Relaxed point defects in Cu3Ni2Ga8 (R-3m)

Each is one defect in a periodic cell, named by the atoms that it adds and removes. Nearby atoms may have rearranged, and its site needn't be the most stable one. Unless it was free, the lattice is the bulk crystal's, which may come from another functional.

One Ni vacancy (Cu21Ga56Ni13), relaxed in r2SCAN:
90
Lattice="10.1641 3.521 0 -2.0328 -10.5629 0 -2.0328 -1.1737 -13.2032" pbc="T T T"
Ga -2.034 -10.568 -12.292
Ga 0.002 -7.045 -12.293
Ga 4.073 -7.048 -12.258
Ga -2.035 -3.526 -12.258
Ga 2.035 -3.525 -12.281
Ga 6.097 -3.523 -12.29
Ga 4.066 0.002 -12.257
Ga -2.033 -8.217 -10.823
Ga 2.044 -8.223 -10.819
Ga 0 -4.695 -10.822
Ga 4.067 -4.702 -10.82
Ga 2.034 -1.176 -10.821
Ga 6.099 -1.164 -10.818
Ga 8.124 2.338 -10.805
Ni -2.037 -10.569 -9.753
Ni 0.006 -7.045 -9.76
Ni 6.096 -3.521 -9.752
Ni 4.065 -7.045 -9.73
Ni 2.029 -3.521 -9.741
Ni 4.07 -0.002 -9.728
Ni 8.13 0 -9.73
Ga -0.001 -9.391 -9.29
Ga -2.032 -5.872 -9.289
Ga 2.033 -5.867 -9.284
Ga 6.098 -5.871 -9.283
Ga -0.004 -2.346 -9.276
Ga 4.064 -2.349 -9.29
Ga 6.102 1.175 -9.264
Cu -2.035 -8.22 -8.339
Cu 2.03 -8.217 -8.331
Cu 0.001 -4.697 -8.337
Cu 4.065 -4.694 -8.333
Cu 2.034 -1.176 -8.334
Cu 6.098 -1.182 -8.33
Cu 8.132 2.347 -8.286
Ga -2.04 -10.574 -7.303
Ga -0.002 -7.043 -7.308
Ga 4.073 -7.045 -7.295
Ga 2.027 -3.515 -7.296
Ga 6.094 -3.532 -7.3
Ga 4.075 0 -7.292
Ga 8.13 0.004 -7.296
Ga -2.025 -8.211 -5.903
Ga 2.026 -8.206 -5.899
Ga -0.003 -4.701 -5.902
Ga 4.044 -4.678 -5.896
Ga 2.057 -1.158 -5.896
Ga 6.098 -1.2 -5.894
Ga 8.133 2.352 -5.772
Cu -2.01 -10.551 -4.876
Cu -0.001 -7.039 -4.863
Cu 4.047 -7.025 -4.873
Cu 6.096 -3.554 -4.857
Cu 2.005 -3.498 -4.858
Cu 4.097 0.016 -4.856
Cu 8.128 -0.019 -4.874
Ga 0.03 -9.389 -3.908
Ga 6.103 -6.012 -3.931
Ga 2.019 -5.841 -3.91
Ga 8.115 -2.37 -3.908
Ga -0.125 -2.278 -3.934
Ga 4.066 -2.347 -3.899
Ga 6.218 1.249 -3.932
Ni -2.05 -8.258 -3.458
Ni 2.08 -8.205 -3.458
Ni -0.029 -4.655 -3.459
Ni 4.107 -4.719 -3.46
Ni 1.989 -1.194 -3.459
Ni 6.101 -1.123 -3.459
Ga -2.03 -10.566 -2.383
Ga -0.002 -7.039 -2.385
Ga 4.069 -7.034 -2.382
Ga 2.009 -3.51 -2.389
Ga 6.102 -3.542 -2.389
Ga 4.081 0.018 -2.388
Ga 8.124 0.005 -2.383
Ga 8.132 2.352 -1.021
Ga 2.028 -8.203 -0.915
Ga -0.006 -4.695 -0.914
Ga 4.04 -4.682 -0.925
Ga 8.139 -4.694 -0.914
Ga 2.054 -1.152 -0.924
Ga 6.103 -1.198 -0.923
Cu -0.001 -7.041 0
Cu 4.089 -7.045 -0.004
Cu 2.021 -3.505 -0.004
Cu 6.091 -3.541 -0.003
Cu 4.086 0.004 -0.002
Cu 8.124 0.023 -0.004
Cu 10.149 3.503 0.001

One Cu vacancy (Cu20Ga56Ni14), relaxed in r2SCAN:
90
Lattice="10.1641 3.521 0 -2.0328 -10.5629 0 -2.0328 -1.1737 -13.2032" pbc="T T T"
Cu 4.062 -4.69 -13.201
Cu 2.037 -1.173 -13.201
Cu 8.13 2.347 -13.158
Ga -2.043 -10.576 -12.268
Ga 0.001 -7.047 -12.266
Ga 4.081 -7.049 -12.268
Ga -2.035 -3.513 -12.27
Ga 2.031 -3.522 -12.265
Ga 6.098 -3.526 -12.266
Ga 4.07 -0.003 -12.267
Ga -2.035 -8.221 -10.816
Ga 2.038 -8.222 -10.817
Ga 0.001 -4.693 -10.817
Ga 4.064 -4.692 -10.815
Ga 2.042 -1.176 -10.814
Ga 6.097 -1.185 -10.816
Ga 8.133 2.345 -10.692
Ni -1.996 -10.546 -9.759
Ni 4.032 -7.022 -9.759
Ni 8.129 -0.042 -9.761
Ni 0 -7.044 -9.733
Ni 6.09 -3.561 -9.732
Ni 2.004 -3.496 -9.734
Ni 4.103 0.008 -9.734
Ga 0.029 -9.39 -9.276
Ga -2.047 -5.893 -9.278
Ga 2.018 -5.845 -9.279
Ga 4.065 -2.348 -9.277
Ga 6.1 -5.97 -9.234
Ga -0.089 -2.299 -9.234
Ga 6.185 1.224 -9.234
Cu -2.045 -8.254 -8.332
Cu 2.071 -8.21 -8.335
Cu -0.025 -4.668 -8.334
Cu 4.09 -4.719 -8.334
Cu 1.998 -1.187 -8.332
Cu 6.105 -1.142 -8.335
Ga -2.137 -10.629 -7.337
Ga 4.174 -7.102 -7.34
Ga 0 -7.044 -7.305
Ga 2.036 -3.534 -7.304
Ga 6.107 -3.514 -7.304
Ga 4.052 0.001 -7.304
Ga 8.127 0.121 -7.34
Ga 8.132 2.348 -5.982
Ga -2.021 -8.233 -5.902
Ga 2.043 -8.194 -5.904
Ga -0.02 -4.694 -5.905
Ga 4.054 -4.704 -5.904
Ga 2.031 -1.156 -5.901
Ga 6.113 -1.178 -5.905
Cu -2.04 -10.569 -4.876
Cu 0 -7.041 -4.864
Cu 4.078 -7.042 -4.885
Cu 2.024 -3.513 -4.869
Cu 6.097 -3.53 -4.869
Cu 4.076 0.008 -4.869
Cu 8.128 0.012 -4.885
Ga -0.004 -9.392 -3.928
Ga 2.038 -5.869 -3.932
Ga 6.101 -5.875 -3.911
Ga -0.007 -2.344 -3.911
Ga 4.065 -2.346 -3.937
Ga 8.13 -2.343 -3.932
Ga 6.104 1.18 -3.913
Ni -2.035 -8.213 -3.459
Ni 2.032 -8.215 -3.463
Ni 0.001 -4.692 -3.465
Ni 4.068 -4.694 -3.463
Ni 2.03 -1.173 -3.458
Ni 6.098 -1.169 -3.467
Ni 8.132 2.349 -3.468
Ga -2.034 -10.558 -2.365
Ga -0.004 -7.037 -2.382
Ga 4.062 -7.039 -2.385
Ga 2.035 -3.519 -2.383
Ga 6.097 -3.515 -2.383
Ga 4.06 0.001 -2.384
Ga 8.131 0.003 -2.387
Ga 2.028 -8.212 -0.924
Ga 0.001 -4.687 -0.925
Ga 4.066 -4.695 -0.924
Ga 8.128 -4.695 -0.916
Ga 2.027 -1.167 -0.915
Ga 6.098 -1.169 -0.93
Ga 8.135 2.353 -0.923
Cu -0.001 -7.043 0.001
Cu 4.067 -7.042 0.001
Cu 2.033 -3.521 0.001
Cu 8.13 -0.003 0.001

One Ga vacancy (Cu21Ga55Ni14), relaxed in r2SCAN:
90
Lattice="10.1641 3.521 0 -2.0328 -10.5629 0 -2.0328 -1.1737 -13.2032" pbc="T T T"
Cu 2.021 -8.206 -13.199
Cu -2.017 -1.168 -13.156
Cu 6.097 -1.195 -13.199
Ga -2.034 -10.57 -12.261
Ga 4.079 -7.053 -12.27
Ga -0.006 -7.039 -12.264
Ga -2.039 -3.511 -12.27
Ga 2.028 -3.517 -12.274
Ga 6.095 -3.54 -12.264
Ga 4.076 0.001 -12.272
Ga -2.032 -8.213 -10.815
Ga 2.026 -8.219 -10.812
Ga 0.004 -4.696 -10.82
Ga 4.06 -4.693 -10.819
Ga 2.044 -1.172 -10.819
Ga 6.099 -1.192 -10.812
Ga 8.138 2.348 -10.696
Ni -1.987 -10.543 -9.754
Ni 4.028 -7.02 -9.765
Ni 8.129 -0.045 -9.765
Ni -0.004 -7.041 -9.734
Ni 6.09 -3.563 -9.737
Ni 2.009 -3.499 -9.747
Ni 4.099 0.005 -9.745
Ga -2.049 -5.892 -9.25
Ga 2.019 -5.845 -9.254
Ga 4.066 -2.35 -9.275
Ga 6.18 1.221 -9.255
Ga 0.03 -9.389 -9.249
Ga 6.101 -5.967 -9.246
Ga -0.082 -2.301 -9.248
Cu -2.043 -8.276 -8.332
Cu 2.093 -8.196 -8.335
Cu -0.047 -4.654 -8.338
Cu 4.094 -4.736 -8.337
Cu 1.988 -1.18 -8.335
Cu 6.117 -1.13 -8.334
Ga -2.326 -10.741 -7.331
Ga 4.366 -7.213 -7.338
Ga 0 -7.041 -7.312
Ga 2.03 -3.536 -7.315
Ga 6.113 -3.519 -7.311
Ga 4.055 0.008 -7.314
Ga 8.127 0.348 -7.337
Ga -2.019 -8.261 -5.912
Ga 2.066 -8.181 -5.917
Ga -0.046 -4.682 -5.918
Ga 4.05 -4.723 -5.917
Ga 6.132 -1.172 -5.917
Ga 2.016 -1.145 -5.914
Cu 8.13 2.35 -5.876
Cu -2.02 -10.563 -4.88
Cu 0.001 -7.043 -4.873
Cu 4.06 -7.03 -4.891
Cu 2.015 -3.512 -4.877
Cu 6.099 -3.54 -4.875
Cu 4.081 0.012 -4.876
Cu 8.127 -0.01 -4.89
Ga 6.101 -5.925 -4.008
Ga -0.048 -2.321 -4.006
Ga 4.064 -2.346 -3.964
Ga 6.148 1.206 -4.014
Ga -0.003 -9.393 -3.934
Ga 2.038 -5.868 -3.94
Ga 8.13 -2.344 -3.94
Ni -2.045 -8.214 -3.471
Ni 2.038 -8.224 -3.478
Ni 0.007 -4.684 -3.478
Ni 4.076 -4.697 -3.475
Ni 2.025 -1.178 -3.471
Ni 6.096 -1.161 -3.481
Ni 8.134 2.348 -3.341
Ga -2.04 -10.561 -2.369
Ga -0.003 -7.039 -2.395
Ga 4.069 -7.046 -2.389
Ga 2.022 -3.506 -2.4
Ga 6.092 -3.535 -2.401
Ga 4.082 0.006 -2.402
Ga 8.131 0.007 -2.39
Ga 6.103 -1.178 -0.954
Ga 2.033 -8.211 -0.943
Ga 0 -4.686 -0.944
Ga 4.058 -4.697 -0.948
Ga 8.129 -4.699 -0.933
Ga 2.035 -1.161 -0.939
Ga 8.137 2.351 -0.882
Cu 0.001 -7.043 -0.007
Cu 2.03 -3.517 -0.009
Cu 6.091 -3.521 -0.01
Cu 4.074 0.003 -0.01
